Relaxed surfaces of MgSn3Pt2 (P-4m2)

Miller indices refer to the conventional cell with roughly a = 4.5 Å, c = 6.4 Å. A slab's termination, or an adsorbate's site, needn't be the most stable one. Unless it was free, the lattice is the bulk crystal's, which may come from another functional.

A (101) slab (4 Mg, 8 Pt and 12 Sn atoms), relaxed in r2SCAN with the first 12 atoms held:
24
Lattice="4.5057 0 0 0 7.8202 0 0 0 27.2093" pbc="T T F"
Sn 2.253 1.314 10.843
Mg 0 5.224 10.843
Pt 0 2.623 11.765
Pt 2.253 6.527 11.761
Sn 0 0.016 12.684
Sn 2.253 3.926 12.684
Mg 0 2.628 14.525
Sn 2.253 6.538 14.525
Pt 0 0.027 15.448
Pt 2.253 3.931 15.444
Sn 2.253 1.33 16.367
Sn 0 5.24 16.367
Sn 2.253 3.934 7.086
Mg 0 0.042 7.485
Pt 0 5.244 8.142
Pt 2.253 1.37 8.187
Sn 0 2.696 8.945
Sn 2.253 6.509 8.956
Mg 0 0.047 18.181
Sn 2.253 3.948 18.242
Pt 2.253 1.363 19.078
Pt 0 5.244 19.101
Sn 2.253 6.61 19.915
Sn 0 2.592 20.088

A (100) slab (6 Mg, 12 Pt and 18 Sn atoms), relaxed in r2SCAN:
36
Lattice="4.5057 0 0 0 12.7836 0 0 0 27.837" pbc="T T F"
Sn 2.253 3.178 7.173
Sn 2.253 6.33 7.346
Pt 0 4.859 7.351
Sn 0 9.538 9.234
Sn 0 3.2 9.392
Mg 0 0.133 9.543
Pt 2.253 1.708 9.529
Mg 0 6.395 9.516
Pt 2.253 7.963 9.474
Sn 2.253 9.612 11.577
Pt 0 11.168 11.58
Pt 0 4.72 11.73
Sn 2.253 6.345 11.678
Sn 2.253 12.781 11.679
Sn 2.253 3.201 11.766
Sn 0 9.565 13.821
Mg 0 6.366 13.949
Pt 2.253 7.99 13.864
Mg 0 12.757 13.888
Pt 2.253 1.598 13.973
Sn 0 3.173 14.016
Sn 2.253 9.593 16.071
Pt 0 11.111 16.107
Sn 2.253 6.389 16.158
Sn 2.253 12.737 16.159
Sn 2.253 3.22 16.26
Pt 0 4.777 16.257
Mg 0 0.003 18.321
Mg 0 6.525 18.294
Pt 2.253 8.1 18.308
Pt 2.253 1.571 18.363
Sn 0 9.592 18.445
Sn 0 3.147 18.603
Pt 0 11.251 20.486
Sn 2.253 12.721 20.491
Sn 2.253 9.57 20.664

A (201) slab (5 Mg, 10 Pt and 15 Sn atoms), relaxed in r2SCAN with the first 10 atoms held:
30
Lattice="4.5057 0 0 0 13.5544 0 0 0 24.9436" pbc="T T F"
Pt 2.253 6.034 10.877
Sn 2.253 0.768 11.409
Sn 0 7.545 11.409
Pt 0 2.278 11.942
Sn 2.253 3.782 12.472
Mg 0 10.559 12.472
Pt 2.253 12.063 13.002
Sn 0 0.019 13.534
Sn 2.253 6.796 13.534
Pt 0 8.306 14.067
Sn 2.253 2.334 7.114
Pt 0 3.898 7.826
Sn 2.253 5.337 8.246
Mg 0 12.161 8.606
Pt 2.253 0.101 8.861
Sn 2.253 8.317 9.051
Sn 0 1.626 9.197
Pt 0 9.74 9.854
Sn 2.253 11.237 10.335
Mg 0 4.568 10.379
Sn 2.253 9.796 14.543
Mg 0 3.085 14.568
Pt 2.253 4.592 15.082
Sn 2.253 12.966 15.629
Sn 0 6.017 15.809
Pt 0 0.809 16.154
Sn 2.253 2.364 16.586
Mg 0 9.227 16.593
Pt 2.253 10.76 17.042
Sn 0 12.08 17.831

A (112) slab (5 Mg, 10 Pt and 15 Sn atoms), relaxed in r2SCAN:
30
Lattice="6.372 0 0 0 9.0254 0 0 0 23.3504" pbc="T T F"
Sn 3.19 2.274 6.994
Sn 6.304 2.328 7.076
Sn 0.068 6.736 7.157
Pt 1.531 0.048 7.319
Mg 3.089 6.786 7.334
Pt 1.572 4.496 7.363
Sn 6.338 0.025 9.439
Sn 3.205 0.095 9.381
Sn 3.247 4.484 9.436
Pt 4.789 6.806 9.405
Pt 4.813 2.277 9.455
Mg 0.007 4.526 9.472
Pt 1.628 0.013 11.641
Sn 0.058 2.277 11.675
Mg 3.201 2.277 11.675
Pt 1.628 4.541 11.709
Sn 0.005 6.79 11.675
Sn 3.198 6.79 11.675
Mg 0.007 0.029 13.878
Sn 3.247 0.071 13.914
Pt 4.813 2.278 13.895
Sn 6.338 4.529 13.911
Pt 4.789 6.774 13.946
Sn 3.205 4.46 13.97
Pt 1.572 0.059 15.987
Pt 1.531 4.506 16.032
Mg 3.089 6.794 16.016
Sn 0.068 6.844 16.194
Sn 6.304 2.226 16.274
Sn 3.19 2.281 16.356
